Relaxed structures from a DFT study of the reaction Ru(EtCp)(dmpd)* → Ru(EtCp)* + dmpd* on Ru(0001) precovered with 5.0 H per nm²

They can include metastable forms and reference structures, such as a clean host or a free molecule. Learned potentials proposed many of the starting structures, and made any amorphous part.

A slab (H8Ru100), relaxed in rev-vdW-DF2 with the first 50 atoms held:
108
Lattice="13.5531 0 0 -6.7765 11.7373 0 0 0 27.5" pbc="T T F"
Ru 0 1.565 6
Ru 2.711 1.565 6
Ru 5.421 1.565 6
Ru 8.132 1.565 6
Ru 10.842 1.565 6
Ru -1.355 3.912 6
Ru 1.355 3.912 6
Ru 4.066 3.912 6
Ru 6.777 3.912 6
Ru 9.487 3.912 6
Ru -2.711 6.26 6
Ru 0 6.26 6
Ru 2.711 6.26 6
Ru 5.421 6.26 6
Ru 8.132 6.26 6
Ru -4.066 8.607 6
Ru -1.355 8.607 6
Ru 1.355 8.607 6
Ru 4.066 8.607 6
Ru 6.776 8.607 6
Ru -5.421 10.955 6
Ru -2.711 10.955 6
Ru 0 10.955 6
Ru 2.711 10.955 6
Ru 5.421 10.955 6
Ru 1.355 0.782 8.138
Ru 4.066 0.782 8.138
Ru 6.777 0.782 8.138
Ru 9.487 0.782 8.138
Ru 12.198 0.782 8.138
Ru 0 3.13 8.138
Ru 2.711 3.13 8.138
Ru 5.421 3.13 8.138
Ru 8.132 3.13 8.138
Ru 10.843 3.13 8.138
Ru -1.355 5.477 8.138
Ru 1.355 5.477 8.138
Ru 4.066 5.477 8.138
Ru 6.777 5.477 8.138
Ru 9.487 5.477 8.138
Ru -2.711 7.825 8.138
Ru 0 7.825 8.138
Ru 2.711 7.825 8.138
Ru 5.421 7.825 8.138
Ru 8.132 7.825 8.138
Ru -4.066 10.172 8.138
Ru -1.355 10.172 8.138
Ru 1.355 10.172 8.138
Ru 4.066 10.172 8.138
Ru 6.777 10.172 8.138
Ru 0.002 1.566 10.274
Ru 2.708 1.569 10.265
Ru 5.42 1.564 10.273
Ru 8.139 1.57 10.266
Ru 10.845 1.559 10.27
Ru -1.356 3.913 10.279
Ru 1.359 3.914 10.27
Ru 4.07 3.915 10.263
Ru 6.776 3.908 10.262
Ru 9.483 3.915 10.264
Ru -2.707 6.261 10.28
Ru 0.005 6.263 10.267
Ru 2.708 6.258 10.273
Ru 5.42 6.261 10.278
Ru 8.13 6.264 10.277
Ru -4.06 8.607 10.267
Ru -1.35 8.604 10.256
Ru 1.356 8.606 10.277
Ru 4.061 8.608 10.264
Ru 6.768 8.61 10.269
Ru -5.42 10.949 10.264
Ru 5.421 10.949 10.259
Ru -2.71 10.951 10.268
Ru 0.002 10.951 10.273
Ru 2.71 10.954 10.27
Ru 4.079 0.789 12.343
Ru 12.175 0.763 12.346
Ru 2.732 3.131 12.348
Ru 5.407 3.147 12.332
Ru 1.353 5.487 12.334
Ru 4.056 5.472 12.335
Ru -0.002 7.822 12.334
Ru 2.716 7.82 12.334
Ru 5.402 7.833 12.35
Ru -1.357 10.156 12.345
Ru 1.368 10.152 12.336
Ru 4.068 10.178 12.325
Ru 1.372 0.773 12.371
Ru 6.778 0.78 12.374
Ru 9.494 0.764 12.361
Ru 0.019 3.135 12.373
Ru 8.118 3.147 12.357
Ru 10.845 3.125 12.369
Ru 6.766 5.446 12.352
Ru -1.323 5.495 12.357
Ru 9.49 5.463 12.372
Ru -2.693 7.85 12.351
Ru 8.132 7.827 12.37
Ru -4.062 10.17 12.358
Ru 6.766 10.18 12.356
H 8.133 1.564 13.429
H 12.174 2.33 13.42
H 1.39 2.36 13.437
H 10.831 4.677 13.428
H 6.755 7.049 13.412
H -4.064 7.067 13.416
H -5.421 10.952 13.445
H -1.347 11.732 13.436
